Relaxed surfaces of TeMgCa2O6 (P-1)

Miller indices refer to the conventional cell with roughly a = 6.4 Å, b = 6.4 Å, c = 6.4 Å, alpha = 91.2°, beta = 91.2°, gamma = 91.2°. A slab's termination, or an adsorbate's site, needn't be the most stable one. Unless it was free, the lattice is the bulk crystal's, which may come from another functional.

A (01-1) slab (12 Ca, 6 Mg, 36 O and 6 Te atoms), relaxed in r2SCAN with the first 23 atoms held:
60
Lattice="6.4124 0 0 0.3335 8.8785 0 0 0 28.6668" pbc="T T F"
O 3.712 3.393 12.013
O 0.697 7.837 12.082
Ca 3.002 8.152 12.158
O 0.328 1.667 12.522
O 3.751 6.046 12.522
Ca 6.134 5.882 12.716
O 1.462 4.442 12.801
O 4.507 0.342 12.867
Te 6.286 0.071 13.556
Te 3.246 4.51 13.556
O 1.986 8.678 14.244
O 5.03 4.578 14.311
Ca 0.358 3.138 14.395
O 2.742 2.974 14.589
O 6.165 7.353 14.59
Ca 3.491 0.868 14.954
O 5.796 1.183 15.03
O 2.78 5.627 15.099
Mg 1.709 7.254 15.807
Mg 4.887 6.24 15.876
O 3.816 7.868 16.585
O 0.467 3.433 16.654
Ca 2.772 3.748 16.73
O 0.548 3.167 7.458
Ca 2.744 3.585 7.582
O 3.538 1.454 7.765
Ca 5.878 1.366 7.986
O 0.779 5.765 8.085
O 1.287 0.116 8.372
O 4.643 4.371 8.406
Te 6.472 4.277 8.954
Te 3.011 0.187 9.059
O 5.151 8.587 9.193
O 1.881 3.95 9.689
Ca 0.555 7.327 9.654
O 6.083 2.617 10.005
O 2.918 7.434 9.971
Ca 3.666 5.242 10.312
O 5.986 5.384 10.489
O 2.925 1.215 10.63
Mg 1.614 2.769 11.261
Mg 4.868 1.901 11.445
O 0.316 6.2 17.046
O 3.552 1.606 17.145
Ca 5.956 1.432 17.267
O 1.545 8.805 17.326
O 4.574 4.784 17.511
Te 2.983 0.014 18.148
Te 6.374 4.609 18.106
O 1.777 4.478 18.683
O 4.788 0.206 18.968
Ca 0.514 7.579 19.023
O 6.07 2.926 19.175
O 2.824 7.41 19.211
O 2.375 1.211 19.497
O 5.951 5.67 19.626
Ca 3.676 5.389 19.75
Mg 4.295 2.073 19.854
Mg 1.635 2.945 19.952
O 3.325 3.458 20.718

A (10-1) slab (12 Ca, 6 Mg, 36 O and 6 Te atoms), relaxed in r2SCAN:
60
Lattice="6.3522 0 0 -0.4172 8.9752 0 0 0 28.753" pbc="T T F"
O 2.339 3.688 8.308
O 5.197 7.885 8.308
Ca 3.477 1.87 8.48
O 5.806 1.621 8.778
Ca 0.12 5.911 8.851
O 1.955 0.1 8.997
Mg 3.267 7.882 9.008
O 4.715 4.626 9.315
O 2.426 6.254 9.254
Te 0.066 0.064 9.638
Te 2.901 4.516 9.895
O 4.476 0.007 10.456
O 1.085 4.523 10.548
Ca 5.799 3.072 10.61
O -0.062 7.417 10.647
O 3.358 2.734 10.68
O 0.702 1.091 11.164
Mg 2.779 0.907 11.401
O 3.389 5.235 11.655
Ca 1.303 6.203 12.087
Ca 4.449 7.263 12.059
O 2.326 8.139 12.69
O 5.535 3.434 12.87
Mg 3.415 3.673 13.078
Ca 0.298 1.45 13.415
O 2.816 1.675 13.377
O 5.835 6.158 13.458
O 1.639 4.548 13.845
O 4.567 8.938 13.816
Te 3.152 0.009 14.376
Te 6.12 4.497 14.376
O 1.321 0.056 14.937
O 4.249 4.445 14.908
O 0.053 2.835 15.295
Ca 5.59 7.543 15.338
O 3.072 7.318 15.376
Mg 2.473 5.32 15.675
O 0.353 5.559 15.883
O 3.562 0.854 16.063
Ca 1.438 1.73 16.694
Ca 4.585 2.79 16.666
O 2.498 3.758 17.098
Mg 3.109 8.086 17.352
O 5.186 7.902 17.589
O 5.95 1.577 18.106
Ca 0.088 5.921 18.143
O 2.529 6.259 18.073
O 4.803 4.47 18.205
O 1.829 0.011 18.297
Te 2.986 4.477 18.858
Te 5.821 8.929 19.115
O 1.173 4.368 19.438
O 3.462 2.739 19.499
Mg 2.621 1.111 19.745
O 3.933 8.894 19.756
Ca 5.768 3.082 19.902
O 0.082 7.372 19.975
Ca 2.411 7.124 20.273
O 0.691 1.108 20.445
O 3.549 5.305 20.445

A (01-1) slab (12 Ca, 6 Mg, 36 O and 6 Te atoms), relaxed in r2SCAN with the first 20 atoms held:
60
Lattice="6.4124 0 0 0.3335 8.8785 0 0 0 28.028" pbc="T T F"
Mg 1.836 7.184 12.082
Mg 5.014 6.17 12.151
O 0.593 3.362 12.929
O 3.942 7.797 12.859
Ca 2.898 3.678 13.005
O 3.648 1.572 13.369
O 0.558 6.071 13.369
Ca 6.031 1.407 13.563
O 1.692 8.846 13.648
O 4.737 4.746 13.714
Te 3.143 0.035 14.403
Te 6.516 4.475 14.403
O 1.883 4.203 15.091
O 4.927 0.104 15.158
Ca 0.588 7.542 15.242
O 6.062 2.878 15.436
O 2.972 7.378 15.436
Ca 3.721 5.272 15.8
O 2.677 1.152 15.946
O 6.026 5.587 15.876
Mg 4.972 1.77 7.965
Mg 1.908 2.685 7.99
O 3.792 3.221 8.314
O 0.764 7.763 8.253
Ca 3.027 7.898 8.368
O 3.875 5.929 8.607
O 0.397 1.622 8.742
Ca 6.171 5.83 8.849
O 1.527 4.392 8.989
O 4.556 0.183 9.068
Te 3.36 4.502 9.775
Te 6.711 8.795 9.795
O 2.105 8.567 10.412
O 5.153 4.536 10.481
O 2.811 2.939 10.786
Ca 0.444 3.11 10.758
O 6.269 7.202 10.775
O 5.884 1.079 11.218
Ca 3.562 0.775 11.281
O 2.909 5.622 11.27
Mg 1.624 2.782 16.718
Mg 4.855 1.822 16.81
O 3.659 3.351 17.251
O 0.738 7.9 17.481
Ca 3.063 8.139 17.639
O 0.304 1.755 17.888
O 3.716 5.981 17.99
O 1.478 4.329 18.119
O 4.52 0.484 18.286
Ca 6.176 5.919 18.303
Te 3.283 4.327 18.892
Te 6.355 0.187 18.979
O 5.065 4.284 19.48
O 1.758 0.02 19.562
O 2.801 2.692 19.863
O 5.921 7.589 19.87
Ca 0.52 3.206 19.972
Ca 3.72 0.707 20.442
O 5.9 1.305 20.465
O 2.442 4.912 20.502

A (01-1) slab (12 Ca, 6 Mg, 36 O and 6 Te atoms), relaxed in r2SCAN with the first 20 atoms held:
60
Lattice="6.4124 0 0 0.3335 8.8785 0 0 0 28.028" pbc="T T F"
Mg 1.836 7.184 12.082
Mg 5.014 6.17 12.151
O 0.593 3.362 12.929
O 3.942 7.797 12.859
Ca 2.898 3.678 13.005
O 3.648 1.572 13.369
O 0.558 6.071 13.369
Ca 6.031 1.407 13.563
O 1.692 8.846 13.648
O 4.737 4.746 13.714
Te 3.143 0.035 14.403
Te 6.516 4.475 14.403
O 1.883 4.203 15.091
O 4.927 0.104 15.158
Ca 0.588 7.542 15.242
O 6.062 2.878 15.436
O 2.972 7.378 15.436
Ca 3.721 5.272 15.8
O 2.677 1.152 15.946
O 6.026 5.587 15.876
Mg 4.989 1.787 7.965
Mg 1.878 2.709 7.961
O 3.767 3.207 8.304
O 0.763 7.761 8.252
Ca 3.023 7.887 8.383
O 3.874 5.917 8.597
O 0.408 1.618 8.747
Ca 6.166 5.827 8.84
O 1.522 4.397 8.995
O 4.553 0.192 9.053
Te 3.357 4.494 9.771
Te 6.705 8.792 9.793
O 2.098 8.558 10.418
O 5.154 4.516 10.46
O 2.811 2.939 10.791
Ca 0.447 3.104 10.759
O 6.253 7.199 10.765
O 5.878 1.074 11.217
Ca 3.558 0.774 11.282
O 2.921 5.624 11.264
Mg 1.622 2.773 16.716
Mg 4.833 1.827 16.802
O 3.657 3.365 17.276
O 0.723 7.903 17.48
Ca 3.055 8.116 17.656
O 0.287 1.764 17.884
O 3.744 5.974 17.956
O 1.462 4.33 18.102
O 4.509 0.484 18.273
Ca 6.174 5.923 18.318
Te 3.262 4.356 18.92
Te 6.338 0.195 18.974
O 5.042 4.323 19.542
O 1.729 0.021 19.561
O 2.788 2.742 19.87
O 5.887 7.605 19.866
Ca 0.515 3.214 19.971
Ca 3.671 0.778 20.417
O 2.355 5.201 20.354
O 5.876 1.32 20.453

A (110) slab (12 Ca, 6 Mg, 36 O and 6 Te atoms), relaxed in r2SCAN:
60
Lattice="6.3982 0 0 0.0799 9.1876 0 0 0 27.3031" pbc="T T F"
O 3.785 3.835 7.673
O 0.194 8.326 7.704
Ca 4.919 6.889 7.812
O 2.767 6.348 8.209
Ca 3.271 1.639 8.268
O 5.571 1.769 8.354
Mg 5.661 3.669 8.521
O 1.153 4.039 8.907
O 4.305 8.791 8.963
Te 6.079 0.146 9.213
Te 2.938 4.739 9.157
O 1.513 0.744 9.389
O 4.908 5.285 9.513
Ca 2.461 7.903 9.948
O 3.329 3.124 10.162
O 0.111 7.756 10.396
O 2.231 5.653 10.728
Mg 6.44 5.75 10.797
Ca 1.271 2.424 10.929
O 5.783 0.965 10.955
O 6.32 3.951 11.913
Ca 4.492 2.419 12.008
O 3.359 8.384 12.033
Mg 5.752 8.511 12.271
O 2.436 1.788 12.729
Ca 3.237 6.159 12.719
O 5.624 6.369 12.67
O 4.177 4.206 13.479
O 0.955 8.819 13.567
Te 2.768 0.129 13.652
O 4.661 0.627 13.736
Te 6.007 4.723 13.652
O 1.439 5.24 13.824
O 6.391 3.077 14.633
Ca 2.379 3.287 14.584
O 3.18 7.658 14.574
Mg 6.263 0.935 15.032
O 2.258 1.062 15.27
Ca 1.124 7.027 15.295
O 5.695 5.495 15.39
O 6.231 8.481 16.348
Ca 4.345 7.021 16.375
Mg 5.575 3.696 16.506
O 3.385 3.793 16.575
O 5.505 1.69 16.907
O 2.287 6.321 17.141
Ca 3.156 1.543 17.355
O 0.709 4.161 17.79
O 4.103 8.702 17.914
Te 5.855 0.112 18.09
Te 2.678 4.707 18.146
O 1.312 0.655 18.34
O 4.463 5.407 18.396
Mg 6.354 5.777 18.782
O 6.444 7.677 18.949
Ca 2.345 7.807 19.035
O 2.849 3.098 19.094
Ca 0.698 2.557 19.491
O 5.422 1.119 19.599
O 1.831 5.61 19.63

A (011) slab (12 Ca, 6 Mg, 36 O and 6 Te atoms), relaxed in r2SCAN with the first 24 atoms held:
60
Lattice="6.4124 0 0 -0.1265 9.1445 0 0 0 28.2771" pbc="T T F"
Mg 4.45 6.837 11.781
O 3.314 3.482 11.949
O -0.006 8.054 11.889
Ca 5.697 3.675 12.115
O 5.589 1.414 12.393
O 2.343 6.055 12.388
Ca 3.284 1.335 12.707
O 4.173 8.389 13.217
O 4.593 5.259 13.431
Te 2.809 4.503 13.493
Te 5.952 9.076 13.493
O 1.025 3.748 13.556
O 1.446 0.618 13.77
Ca 2.335 7.672 14.28
O 3.275 2.952 14.598
O 0.03 7.593 14.594
Ca 6.334 5.332 14.872
O 2.305 5.525 15.038
O 5.625 0.953 15.098
Mg 1.169 2.17 15.206
Mg 4.347 2.231 16.22
O 6.303 3.448 16.328
O 3.084 8.02 16.388
Ca 5.467 8.212 16.554
O 3.4 7.952 7.472
Ca 5.759 8.189 7.699
O 5.63 5.963 7.846
Ca 3.297 5.877 8.139
O 2.125 1.183 8.183
O 1.496 4.655 8.501
O 4.415 3.969 8.906
O 4.769 0.391 9.135
Te 6.142 4.638 9.088
Te 2.836 8.894 9.053
O 1.055 8.02 9.186
Ca 2.612 2.857 9.66
O 0.238 3.086 10.093
O 3.303 7.248 10.127
Ca 0.159 0.77 10.363
O 2.52 0.707 10.706
O 6.057 5.657 10.673
Mg 1.323 6.932 10.912
O 2.361 1.51 16.779
O 5.375 5.933 16.948
Ca 3.044 5.806 17.136
O 4.01 3.682 17.529
O 0.816 8.452 17.856
Te 2.61 9.124 17.897
O 4.553 0.576 17.955
Te 5.766 4.343 18.015
O 1.127 5.169 18.385
Ca 2.245 3.042 18.75
O -0.026 2.872 19.009
O 2.924 7.457 19.013
Mg 0.957 6.978 19.251
Ca 6.278 0.695 19.513
O 2.246 0.942 19.46
O 4.88 5.115 19.501
Mg 4.494 6.89 19.987
O 6.047 7.813 20.353
